Relaxed point defects in Zn4Ta2O9 (P-3c1)

Each is one defect in a periodic cell, named by the atoms that it adds and removes. Nearby atoms may have rearranged, and its site needn't be the most stable one. Unless it was free, the lattice is the bulk crystal's, which may come from another functional.

Zn in place of one O atom (O71Ta16Zn33, charge +2), loosely relaxed in r2SCAN:
120
Lattice="10.3434 0 0 5.1717 8.9576 0 0 0 14.153" pbc="T T T"
Zn 5.185 2.996 0.176
Zn 10.329 3.034 0.177
Zn 12.927 7.411 0.215
O 8.571 0.115 1.137
O 0.882 1.457 1.11
O 3.381 2.963 1.074
O 8.66 8.932 1.129
O 6.131 1.467 1.181
O 8.524 2.959 1.189
O 6.05 4.612 1.179
O 11.216 4.596 1.211
O 3.56 5.893 1.226
O 8.629 6.021 1.233
O 11.133 7.439 1.202
O 6.042 7.524 1.287
Ta 10.249 0.111 1.926
Ta 5.199 0.041 1.964
Ta 2.609 4.386 1.978
Ta 7.76 4.491 1.977
Zn 7.646 7.776 2.525
Zn 7.724 1.554 2.788
Zn 5.149 5.954 2.783
Zn 10.384 5.968 2.786
O 6.675 0.007 3.52
Zn 2.385 1.222 3.461
O 4.404 1.248 3.529
O 9.649 1.289 3.504
O 1.885 3.135 3.53
O 6.987 3.255 3.52
O 4.065 4.468 3.53
O 9.224 4.495 3.523
O 12.2 5.731 3.544
O 7.037 5.873 3.531
O 4.516 7.736 3.532
O 9.576 7.662 3.518
Zn 12.931 7.432 4.212
Zn 5.141 2.972 4.269
Zn 10.367 3.046 4.283
Zn 7.743 7.474 4.862
Ta 5.222 0.004 5.075
Ta 2.604 4.503 5.081
Ta 7.757 4.473 5.072
Ta 15.406 8.953 5.102
O 11.175 1.506 5.763
O 5.958 1.553 5.846
O 3.54 3.042 5.86
O 8.709 3.043 5.851
O 6.051 4.402 5.873
O 11.217 4.363 5.862
O 13.714 6.044 5.865
O 11.302 7.512 5.864
O 6.058 7.566 5.925
O 8.687 8.892 5.93
O 13.75 8.903 5.9
O 8.52 5.991 5.952
Zn 2.586 1.506 6.884
Zn 7.733 1.542 6.895
Zn 5.167 5.962 6.883
Zn 10.357 5.967 6.858
Zn 5.154 3 7.293
Zn 10.353 3.01 7.295
Zn 12.92 7.455 7.327
Zn 7.769 7.459 7.62
O 6.907 0.117 8.248
O 9.417 1.455 8.213
O 1.814 2.945 8.235
O 6.97 2.94 8.245
O 4.289 4.586 8.248
O 11.978 5.904 8.242
O 1.708 0.122 8.284
O 4.243 1.443 8.25
O 9.458 4.575 8.254
O 6.787 5.902 8.303
O 4.394 7.439 8.251
O 9.609 7.417 8.295
Ta 5.207 0.033 9.063
Ta 10.305 0.023 9.059
Ta 7.759 4.444 9.068
Ta 12.924 4.476 9.06
Zn 2.576 1.497 9.895
Zn 5.163 5.96 9.901
Zn 10.353 5.982 9.882
Zn 7.756 1.49 9.955
O 3.7 0.012 10.587
O 5.906 1.291 10.605
O 11.069 1.279 10.594
O 3.316 3.197 10.591
O 8.503 3.197 10.608
O 6.282 4.466 10.604
O 11.444 4.481 10.601
O 8.5 5.748 10.602
O 13.657 5.764 10.599
O 5.898 7.675 10.601
O 11.099 7.69 10.588
O 14.037 8.949 10.6
Zn 7.761 7.47 11.153
Zn 5.154 2.992 11.336
Zn 10.353 2.981 11.339
Zn 12.925 7.46 11.349
Ta 7.75 4.485 12.148
Ta 12.917 4.469 12.137
Ta 10.345 8.949 12.141
Ta 5.182 8.957 12.15
O 9.558 1.542 12.914
O 11.956 3.051 12.938
O 4.305 4.353 12.905
O 6.927 5.993 12.94
O 9.436 7.468 12.894
O 12.062 8.843 12.935
O 6.9 8.898 12.931
O 4.398 1.502 12.962
O 6.813 3.044 12.95
O 9.442 4.414 12.995
O 12.185 6.014 12.964
O 14.612 7.533 13.009
Zn 7.752 1.491 13.843
Zn 5.13 5.92 13.905
Zn 10.377 5.982 13.931
Zn 2.582 1.507 13.98
Zn 7.772 7.439 14.055

Zn in place of one O atom (O71Ta16Zn33, charge +1, atomic moments summing to 0.8 μB), loosely relaxed in r2SCAN:
120
Lattice="10.3434 0 0 5.1717 8.9576 0 0 0 14.153" pbc="T T T"
Zn 5.186 2.995 0.177
Zn 10.327 3.039 0.192
Zn 12.948 7.444 0.252
O 0.91 1.484 1.13
O 3.381 2.969 1.067
O 8.651 8.921 1.145
O 8.566 0.135 1.199
O 6.105 1.472 1.189
O 8.514 2.98 1.164
O 6.038 4.609 1.161
O 11.211 4.604 1.216
O 3.55 5.887 1.223
O 8.618 6.027 1.243
O 11.131 7.442 1.177
O 6.048 7.524 1.282
Ta 5.196 0.025 1.978
Ta 10.29 0.14 1.987
Ta 2.605 4.38 1.984
Ta 7.741 4.489 1.979
Zn 7.657 7.712 2.534
Zn 7.697 1.553 2.795
Zn 5.126 5.942 2.772
Zn 10.399 5.946 2.806
O 6.666 0.015 3.523
Zn 2.334 1.181 3.473
O 4.359 1.228 3.539
O 9.523 1.352 3.506
O 1.869 3.14 3.533
O 6.967 3.247 3.52
O 4.062 4.443 3.528
O 9.213 4.5 3.517
O 12.222 5.739 3.55
O 7.002 5.806 3.528
O 9.664 7.648 3.524
O 4.503 7.692 3.514
Zn 12.948 7.458 4.214
Zn 5.131 2.937 4.259
Zn 10.33 3.032 4.259
Zn 7.689 7.521 4.84
Ta 15.489 8.956 5.01
Ta 2.595 4.493 5.082
Ta 7.736 4.484 5.066
Ta 10.389 8.936 5.073
O 5.96 1.546 5.832
O 11.206 1.513 5.752
O 8.708 3.058 5.847
O 13.784 8.886 5.821
O 3.542 3.039 5.864
O 6.051 4.396 5.902
O 11.21 4.367 5.865
O 8.505 6.015 5.925
O 13.71 6.023 5.873
O 11.302 7.505 5.892
O 6.052 7.55 5.987
O 8.702 8.88 5.967
Zn 7.762 1.505 6.824
Zn 10.347 5.969 6.85
Zn 2.595 1.506 6.885
Zn 5.162 5.965 6.881
Zn 5.171 2.991 7.281
Zn 10.356 3.005 7.275
Zn 12.936 7.463 7.286
Zn 7.758 7.46 7.57
O 6.91 0.113 8.236
O 9.422 1.45 8.201
O 6.995 2.924 8.239
O 1.816 2.951 8.236
O 9.465 4.579 8.246
O 11.986 5.909 8.245
O 1.718 0.123 8.306
O 4.25 1.448 8.259
O 4.298 4.582 8.255
O 6.799 5.901 8.322
O 4.384 7.439 8.269
O 9.599 7.416 8.302
Ta 5.213 0.028 9.056
Ta 10.307 0.023 9.057
Ta 7.766 4.436 9.063
Ta 12.928 4.482 9.057
Zn 2.579 1.497 9.892
Zn 7.758 1.494 9.917
Zn 5.17 5.961 9.896
Zn 10.357 5.983 9.875
O 3.706 0.013 10.59
O 8.866 0.002 10.602
O 5.911 1.29 10.601
O 11.069 1.284 10.596
O 3.318 3.198 10.594
O 8.51 3.196 10.606
O 6.289 4.462 10.602
O 11.448 4.485 10.601
O 8.508 5.745 10.603
O 13.662 5.768 10.601
O 5.897 7.677 10.609
O 11.104 7.693 10.589
Zn 7.762 7.469 11.142
Zn 5.159 2.991 11.34
Zn 10.357 2.984 11.349
Zn 12.93 7.465 11.358
Ta 7.754 4.482 12.148
Ta 12.922 4.48 12.142
Ta 10.352 8.956 12.142
Ta 0.007 0.011 12.156
O 9.56 1.548 12.928
O 6.82 3.038 12.946
O 11.956 3.062 12.936
O 4.311 4.363 12.901
O 6.932 5.995 12.934
O 9.434 7.479 12.895
O 6.9 8.91 12.929
O 12.067 8.855 12.939
O 4.395 1.506 12.959
O 9.45 4.424 12.992
O 12.194 6.025 12.966
O 14.609 7.542 13.012
Zn 7.757 1.49 13.895
Zn 5.132 5.936 13.917
Zn 10.379 5.998 13.939
Zn 2.581 1.508 13.993
Zn 7.76 7.451 14.059

F in place of one O atom (FO71Ta16Zn32, charge -1), loosely relaxed in r2SCAN:
120
Lattice="10.3434 0 0 5.1717 8.9576 0 0 0 14.153" pbc="T T T"
Zn 5.123 3.001 0.235
Zn 7.724 7.495 0.185
Zn 12.951 7.477 0.166
Zn 10.37 3.056 0.287
O 0.913 1.441 1.128
O 3.443 0.106 1.188
O 8.615 0.125 1.166
O 6.077 1.469 1.239
O 3.315 2.946 1.195
O 8.528 2.958 1.175
O 6.028 4.585 1.198
O 11.201 4.631 1.225
O 3.528 5.922 1.174
O 8.685 5.931 1.172
O 5.91 7.435 1.155
O 11.126 7.448 1.174
Ta 10.328 0.013 1.965
Ta 7.745 4.498 1.98
Ta 12.938 4.501 1.997
Ta 10.324 8.947 1.994
Zn 2.588 1.503 2.777
Zn 5.172 5.979 2.78
Zn 10.342 5.97 2.809
Zn 7.742 1.501 2.864
O 1.471 0.011 3.511
O 4.423 1.282 3.548
O 9.6 1.294 3.525
O 7.008 3.215 3.532
O 12.181 3.201 3.533
O 4.06 4.483 3.525
O 9.224 4.481 3.528
O 7.019 5.781 3.528
O 12.19 5.769 3.545
O 9.602 7.677 3.532
O 14.775 7.683 3.519
O 11.818 8.951 3.54
Zn 5.164 2.988 4.272
Zn 10.336 2.997 4.305
Zn 7.759 7.485 4.307
Zn 12.935 7.464 4.301
Ta 0.005 0.005 5.072
Ta 5.181 0.009 5.092
Ta 7.75 4.497 5.084
Ta 12.917 4.471 5.085
O 5.97 1.539 5.879
O 11.097 1.544 5.88
O 3.527 3.03 5.867
O 8.693 3.052 5.862
O 6.03 4.397 5.876
O 11.208 4.377 5.88
O 8.527 6.023 5.881
O 13.701 6.005 5.876
O 6.135 7.542 5.883
O 11.285 7.521 5.876
O 13.805 8.833 5.866
O 8.631 8.856 5.882
Zn 10.341 5.973 6.837
Zn 2.565 1.482 6.871
Zn 7.801 1.478 6.868
Zn 5.168 6.002 6.855
Zn 5.185 2.989 7.285
Zn 10.314 2.922 7.369
Zn 7.728 7.522 7.38
Zn 12.983 7.472 7.356
O 6.859 0.083 8.234
O 4.256 1.446 8.24
O 6.847 5.895 8.245
O 1.76 0.169 8.344
O 9.337 1.432 8.307
O 1.806 2.973 8.251
O 6.983 2.964 8.262
O 4.3 4.553 8.26
O 9.483 4.573 8.26
O 11.986 5.922 8.253
O 4.415 7.346 8.326
O 9.57 7.414 8.281
Ta 5.167 0.014 9.069
Ta 7.778 4.48 9.082
Ta 12.924 4.488 9.065
Ta 5.166 8.926 9.234
Zn 2.57 1.477 9.84
Zn 7.752 1.521 9.793
Zn 5.158 5.902 9.793
Zn 10.342 6.009 9.843
O 3.713 0.016 10.605
O 8.714 0.023 10.61
O 5.909 1.293 10.6
O 3.298 3.179 10.609
O 8.495 3.188 10.627
O 6.284 4.448 10.622
O 11.458 4.538 10.602
O 3.333 5.728 10.614
O 8.526 5.728 10.631
O 6.056 7.469 10.592
O 11.089 7.685 10.624
O 11.079 1.436 10.65
Zn 5.144 2.978 11.331
Zn 10.344 3.095 11.317
Zn 7.863 7.445 11.401
Zn 12.922 7.431 11.363
Ta 5.232 8.833 11.852
Ta 5.188 0.024 12.146
Ta 7.739 4.444 12.16
Ta 12.925 4.473 12.151
O 14.488 7.493 12.846
O 9.429 7.522 12.949
O 6.943 8.813 12.858
O 4.392 1.548 12.958
F 9.543 1.488 12.95
O 6.814 3.018 12.987
O 11.954 3.059 12.972
O 9.472 4.322 12.968
O 4.294 4.368 12.962
O 6.995 5.966 12.995
O 12.131 5.986 12.965
O 12.034 8.904 13.001
Zn 2.534 1.445 13.832
Zn 5.139 6.03 13.844
Zn 10.33 5.981 13.919
Zn 7.67 1.497 14.026

F in place of one O atom (FO71Ta16Zn32, charge +1), loosely relaxed in r2SCAN:
120
Lattice="10.3434 0 0 5.1717 8.9576 0 0 0 14.153" pbc="T T T"
Zn 5.136 2.997 0.248
Zn 12.923 7.46 0.227
Zn 10.374 3.084 0.295
Zn 7.76 7.465 0.251
O 8.62 0.118 1.149
O 0.887 1.46 1.13
O 3.435 0.112 1.205
O 6.073 1.466 1.241
O 3.32 2.951 1.196
O 8.53 2.951 1.155
O 6.043 4.583 1.185
O 11.224 4.647 1.21
O 3.541 5.926 1.187
O 8.701 5.908 1.173
O 5.937 7.437 1.182
O 11.103 7.454 1.172
Ta 10.331 0.017 1.969
Ta 7.758 4.477 1.985
Ta 12.943 4.505 2.007
Ta 10.318 8.953 2.008
Zn 2.587 1.506 2.825
Zn 5.179 5.988 2.82
Zn 10.343 5.973 2.806
Zn 7.744 1.494 2.879
O 1.47 0.012 3.512
O 9.601 1.292 3.521
O 7.014 3.211 3.529
O 12.188 3.21 3.538
O 4.065 4.489 3.538
O 9.232 4.478 3.523
O 7.024 5.77 3.528
O 12.19 5.77 3.545
O 9.601 7.679 3.54
O 14.767 7.693 3.521
O 11.813 8.955 3.546
O 4.423 1.285 3.559
Zn 5.171 2.99 4.276
Zn 10.343 2.991 4.265
Zn 7.752 7.476 4.268
Zn 12.929 7.469 4.277
Ta 5.166 0.005 5.094
Ta 10.345 0.004 5.067
Ta 7.759 4.494 5.076
Ta 12.93 4.486 5.087
O 5.939 1.54 5.891
O 11.118 1.537 5.871
O 3.53 3.056 5.894
O 8.703 3.05 5.864
O 6.045 4.379 5.879
O 11.215 4.385 5.884
O 8.526 6.021 5.889
O 13.7 6.022 5.888
O 6.117 7.53 5.876
O 11.287 7.532 5.897
O 8.623 8.854 5.896
O 13.804 8.861 5.878
Zn 2.588 1.496 6.838
Zn 7.755 1.499 6.826
Zn 5.175 5.972 6.823
Zn 10.344 5.977 6.834
Zn 5.176 2.987 7.309
Zn 10.357 3.005 7.268
Zn 7.757 7.467 7.314
Zn 12.93 7.469 7.304
O 9.41 1.446 8.222
O 1.714 0.104 8.293
O 6.898 0.107 8.29
O 4.227 1.434 8.268
O 1.819 2.944 8.271
O 6.999 2.931 8.265
O 4.317 4.586 8.275
O 9.48 4.571 8.258
O 6.82 5.903 8.275
O 11.996 5.913 8.264
O 4.415 7.427 8.274
O 9.58 7.419 8.276
Ta 10.319 0.034 9.039
Ta 5.171 0.004 9.074
Ta 2.595 4.48 9.068
Ta 7.772 4.464 9.068
Zn 5.182 5.929 9.816
Zn 10.359 5.988 9.835
Zn 2.586 1.488 9.871
Zn 7.742 1.476 9.886
O 3.69 0.001 10.618
O 5.9 1.283 10.624
O 11.066 1.273 10.634
O 3.318 3.191 10.621
O 8.512 3.158 10.616
O 6.3 4.462 10.62
O 11.471 4.512 10.6
O 8.535 5.71 10.613
O 3.349 5.754 10.62
O 5.964 7.628 10.63
O 11.081 7.683 10.62
O 14.056 8.938 10.604
Zn 5.166 2.99 11.349
Zn 10.38 3.029 11.253
Zn 7.866 7.404 11.346
Zn 12.916 7.452 11.328
Ta 5.27 8.783 12.056
Ta 5.181 0.017 12.164
Ta 7.762 4.446 12.162
Ta 2.588 4.476 12.159
F 9.532 1.437 12.901
O 11.946 3.045 12.947
O 7.008 6.002 12.95
O 9.389 7.523 12.944
O 4.398 1.535 12.979
O 6.824 3.02 12.972
O 9.485 4.317 12.959
O 4.298 4.365 12.97
O 12.164 6.019 12.953
O 14.588 7.5 12.954
O 6.874 8.874 12.998
O 12.068 8.873 12.967
Zn 2.576 1.513 13.938
Zn 5.188 5.952 13.947
Zn 10.34 5.981 13.903
Zn 7.631 1.493 14.048

In in place of one Ta atom (InO72Ta15Zn32, charge -2), loosely relaxed in r2SCAN:
120
Lattice="10.3434 0 0 5.1717 8.9576 0 0 0 14.153" pbc="T T T"
Zn 5.172 2.985 0.18
Zn 10.393 2.969 0.304
Zn 7.72 7.43 0.303
Zn 12.921 7.515 0.303
O 3.456 0.056 1.188
O 8.418 0.186 1.19
O 6.019 1.447 1.156
O 1.124 1.574 1.192
O 3.416 3.023 1.153
O 8.568 2.966 1.187
O 6.082 4.485 1.156
O 11.231 4.617 1.201
O 3.492 5.937 1.188
O 8.726 5.88 1.199
O 5.975 7.194 1.19
O 11.074 7.419 1.195
In 5.172 8.955 1.912
Ta 5.159 0.015 1.996
Ta 2.608 4.482 1.996
Ta 7.752 4.458 1.996
Zn 7.818 1.43 2.748
Zn 2.501 1.47 2.751
Zn 10.344 5.97 2.794
Zn 5.197 6.055 2.75
O 6.614 0.016 3.547
O 4.381 1.283 3.537
O 1.881 3.221 3.548
O 7.044 3.152 3.538
O 4.091 4.521 3.537
O 7.022 5.72 3.549
O 9.586 1.319 3.621
O 9.253 4.473 3.563
O 12.185 5.777 3.563
O 14.752 7.641 3.623
O 9.594 7.665 3.562
O 6.693 8.95 3.622
Zn 5.173 2.985 4.192
Zn 10.373 2.981 4.244
Zn 7.743 7.441 4.244
Zn 12.919 7.491 4.244
Ta -0.001 0 5.032
Ta 5.155 0.004 5.079
Ta 2.598 4.493 5.08
Ta 7.764 4.46 5.079
O 5.935 1.536 5.885
O 11.106 1.535 5.922
O 3.533 3.05 5.886
O 8.692 3.054 5.931
O 6.048 4.372 5.887
O 11.228 4.385 5.89
O 8.525 6.001 5.887
O 13.696 6 5.931
O 6.117 7.53 5.926
O 11.276 7.532 5.888
O 8.644 8.862 5.93
O 13.805 8.852 5.925
Zn 2.575 1.495 6.821
Zn 7.762 1.482 6.822
Zn 5.179 5.979 6.822
Zn 10.344 5.972 6.83
Zn 5.172 2.986 7.275
Zn 10.346 2.97 7.284
Zn 7.743 7.47 7.283
Zn 12.942 7.474 7.283
O 1.72 0.106 8.289
O 6.879 0.097 8.27
O 4.226 1.439 8.271
O 9.393 1.434 8.29
O 6.987 2.937 8.272
O 1.819 2.95 8.27
O 4.306 4.578 8.271
O 9.482 4.574 8.264
O 6.82 5.907 8.27
O 11.985 5.923 8.264
O 4.406 7.414 8.29
O 9.566 7.416 8.263
Ta 7.765 4.472 9.063
Ta 12.931 4.487 9.063
Ta 5.172 8.957 9.075
Ta 10.336 8.953 9.063
Zn 2.588 1.495 9.869
Zn 7.755 1.492 9.87
Zn 5.174 5.969 9.87
Zn 10.344 5.971 9.865
O 8.864 0.006 10.618
O 0.746 1.278 10.618
O 5.898 1.28 10.599
O 3.333 3.207 10.599
O 8.522 3.19 10.605
O 6.287 4.468 10.599
O 11.458 4.489 10.606
O 8.504 5.748 10.606
O 13.662 5.781 10.605
O 5.909 7.67 10.618
O 11.072 7.674 10.605
O 8.85 8.941 10.605
Zn 5.173 2.986 11.34
Zn 10.373 2.986 11.394
Zn 7.745 7.439 11.394
Zn 12.915 7.488 11.394
Ta 0.001 0 12.166
Ta 7.782 4.45 12.153
Ta 12.943 4.511 12.153
Ta 10.309 8.951 12.153
O 4.357 1.538 12.933
O 6.834 3.001 12.931
O 12.004 3.068 12.911
O 4.329 4.414 12.931
O 7.001 5.984 12.91
O 12.029 8.859 12.909
O 9.609 1.543 12.966
O 9.489 4.37 12.962
O 12.158 6.029 12.962
O 9.387 7.512 12.961
O 14.548 7.547 12.964
O 6.879 8.821 12.965
Zn 2.563 1.485 13.94
Zn 7.775 1.476 13.937
Zn 5.178 5.994 13.937
Zn 10.345 5.971 13.947
